Relaxed structures: SiTe2

In a sheet of SiTe2, one Si atom in 8 was replaced by Al, Sn or Sb. All runs used one cell of 24 atoms, in which the atoms and the in-plane lattice relaxed.

A sheet of SiTe2, relaxed in r2SCAN:
24
Lattice="6.8374 -8.8723 0 6.8374 8.8723 0 0 0 16.461" pbc="T T F"
Te 6.342 -5.609 6.363
Te 2.923 1.173 6.363
Te 9.761 1.173 6.363
Te 6.342 3.263 6.363
Te 3.065 -3.415 6.627
Te 9.902 -3.415 6.627
Te 6.484 -1.021 6.627
Te 6.484 7.852 6.627
Si 7.431 -7.658 7.329
Si 7.431 1.215 7.329
Si 4.013 3.222 7.329
Si 10.85 3.222 7.329
Si 2.825 -3.222 9.132
Si 9.662 -3.222 9.132
Si 6.243 -1.215 9.132
Si 6.243 7.658 9.132
Te 7.191 -7.852 9.834
Te 7.191 1.021 9.834
Te 3.773 3.415 9.834
Te 10.61 3.415 9.834
Te 7.333 -3.263 10.098
Te 3.914 -1.173 10.098
Te 10.752 -1.173 10.098
Te 7.333 5.609 10.098

A sheet of SiTe2, relaxed in PBEsol:
24
Lattice="6.8083 -8.1946 0 6.8083 8.1946 0 0 0 16.461" pbc="T T F"
Te 6.36 -4.994 6.335
Te 2.956 0.897 6.335
Te 9.764 0.897 6.335
Te 6.36 3.201 6.335
Te 2.936 -3.077 6.645
Te 9.745 -3.077 6.645
Te 6.34 -1.02 6.645
Te 6.34 7.174 6.645
Si 7.454 -7.047 7.295
Si 7.454 1.148 7.295
Si 4.05 2.949 7.295
Si 10.858 2.949 7.295
Si 2.758 -2.949 9.166
Si 9.567 -2.949 9.166
Si 6.162 -1.148 9.166
Si 6.162 7.047 9.166
Te 7.276 -7.174 9.816
Te 7.276 1.02 9.816
Te 3.872 3.077 9.816
Te 10.68 3.077 9.816
Te 7.257 -3.201 10.126
Te 3.852 -0.897 10.126
Te 10.661 -0.897 10.126
Te 7.257 4.994 10.126

Al substituting for Si in a sheet of SiTe2, 1 in 8, relaxed in r2SCAN:
24
Lattice="6.9069 -8.7037 0 6.7459 8.5621 0 0 0 16.461" pbc="T T F"
Te 6.256 3.281 6.221
Te 9.726 0.914 6.324
Te 2.909 1.144 6.275
Te 6.403 -5.457 6.383
Te 3.047 -3.424 6.598
Te 6.394 7.506 6.643
Te 9.736 -3.309 6.674
Te 6.428 -1.254 6.658
Si 3.979 3.204 7.244
Si 7.516 -7.517 7.305
Al 7.312 1.167 7.315
Si 10.801 2.925 7.333
Si 2.861 -3.191 9.115
Si 9.645 -3.205 9.203
Si 6.3 -1.263 9.161
Si 6.198 7.36 9.155
Te 7.377 -7.688 9.823
Te 10.598 3.169 9.844
Te 3.813 3.284 9.777
Te 7.163 0.965 9.919
Te 3.935 -1.125 10.057
Te 7.279 5.294 10.106
Te 7.356 -3.291 10.235
Te 10.801 -1.188 10.164

Al substituting for Si in a sheet of SiTe2, 1 in 8, relaxed in PBEsol:
24
Lattice="6.7331 -8.0507 0 6.785 8.0856 0 0 0 16.461" pbc="T T F"
Te 9.817 0.848 6.297
Te 6.342 3.3 6.298
Te 6.375 -4.822 6.412
Te 3.016 0.854 6.386
Te 2.803 -3.073 6.628
Te 9.503 -2.967 6.614
Te 6.275 -1.08 6.648
Te 6.432 6.994 6.645
Si 7.421 -6.921 7.32
Si 10.818 2.89 7.298
Si 4.057 2.986 7.254
Al 7.451 1.18 7.35
Si 9.421 -2.838 9.146
Si 2.694 -2.889 9.156
Si 6.102 -1.114 9.154
Si 6.125 6.912 9.161
Te 7.199 -7.061 9.842
Te 3.886 3.081 9.785
Te 10.641 3.055 9.826
Te 10.516 -0.738 10.016
Te 7.219 0.989 9.955
Te 7.149 -3.198 10.137
Te 3.771 -0.815 10.08
Te 7.184 4.844 10.127

Sn substituting for Si in a sheet of SiTe2, 1 in 8, relaxed in r2SCAN:
24
Lattice="6.8981 -8.888 0 6.9204 8.9047 0 0 0 16.461" pbc="T T F"
Te 6.268 3.516 6.233
Te 10.095 1.182 6.256
Te 6.476 -5.583 6.431
Te 2.965 1.223 6.373
Te 3.076 -3.489 6.632
Te 9.871 -3.343 6.615
Te 6.664 7.88 6.625
Te 6.431 -1.191 6.657
Sn 7.526 1.281 7.262
Si 11.045 3.226 7.333
Si 3.992 3.332 7.274
Si 7.54 -7.664 7.36
Si 2.841 -3.282 9.141
Si 9.731 -3.172 9.133
Si 6.346 7.662 9.123
Si 6.269 -1.256 9.177
Te 10.72 3.386 9.833
Te 3.823 3.485 9.786
Te 7.273 -7.903 9.859
Te 7.193 0.955 9.99
Te 3.932 -1.247 10.134
Te 10.893 -1.132 10.053
Te 7.418 5.594 10.084
Te 7.432 -3.259 10.168

Sn substituting for Si in a sheet of SiTe2, 1 in 8, relaxed in PBEsol:
24
Lattice="6.8461 -8.205 0 6.8939 8.2403 0 0 0 16.461" pbc="T T F"
Te 6.275 3.482 6.239
Te 10.144 0.871 6.28
Te 6.475 -4.934 6.416
Te 2.993 0.935 6.36
Te 2.891 -3.19 6.636
Te 9.688 -3.02 6.631
Te 6.55 7.223 6.637
Te 6.312 -1.162 6.664
Sn 7.577 1.242 7.218
Si 4.027 3.047 7.248
Si 7.536 -7.022 7.338
Si 11.045 2.967 7.309
Si 2.756 -2.999 9.161
Si 9.609 -2.904 9.163
Si 6.182 -1.175 9.191
Si 6.255 7.063 9.154
Te 7.302 -7.213 9.85
Te 3.913 3.142 9.773
Te 10.789 3.089 9.825
Te 7.279 0.964 9.963
Te 3.852 -0.942 10.116
Te 10.768 -0.85 10.065
Te 7.332 4.996 10.11
Te 7.329 -3.189 10.185

Sb substituting for Si in a sheet of SiTe2, 1 in 8, relaxed in r2SCAN:
24
Lattice="6.7875 -9.477 0 6.7291 9.4271 0 0 0 16.461" pbc="T T F"
Te 9.747 1.234 6.321
Te 6.343 -6.131 6.488
Te 3.004 -3.914 6.481
Te 2.955 1.464 6.47
Te 6.052 4.038 6.499
Te 6.959 -1.719 6.613
Te 6.538 8.425 6.657
Te 9.597 -3.614 6.785
Sb 6.999 1.277 6.908
Si 10.676 3.325 7.314
Si 7.402 -8.205 7.435
Si 3.832 3.596 7.452
Si 2.812 -3.54 8.972
Si 6.299 -1.434 9.02
Si 6.24 8.145 9.151
Si 9.561 -3.417 9.326
Te 3.873 -1.394 9.717
Te 6.911 0.935 9.685
Te 10.378 3.648 9.8
Te 7.159 -8.501 9.926
Te 3.631 3.769 9.963
Te 10.695 -1.322 10.125
Te 7.259 6.038 10.053
Te 7.279 -3.302 10.37

Sb substituting for Si in a sheet of SiTe2, 1 in 8, relaxed in PBEsol:
24
Lattice="6.6398 -9.085 0 6.6018 9.0509 0 0 0 16.461" pbc="T T F"
Te 9.64 1.011 6.396
Te 3.03 1.315 6.427
Te 6.322 -5.808 6.473
Te 2.856 -3.772 6.501
Te 6.757 -1.666 6.583
Te 6.025 4.126 6.56
Te 6.404 7.962 6.693
Te 9.399 -3.371 6.786
Sb 6.885 1.321 6.853
Si 10.541 3.145 7.317
Si 7.334 -7.902 7.41
Si 3.824 3.461 7.431
Si 2.695 -3.434 9.003
Si 6.09 -1.327 8.983
Si 6.08 7.803 9.196
Si 9.296 -3.267 9.332
Te 6.712 1.036 9.63
Te 3.675 -1.232 9.673
Te 10.263 3.43 9.811
Te 7.064 -8.092 9.908
Te 3.56 3.538 9.938
Te 7.05 5.696 10.14
Te 10.394 -1.168 10.154
Te 7.005 -3.217 10.333
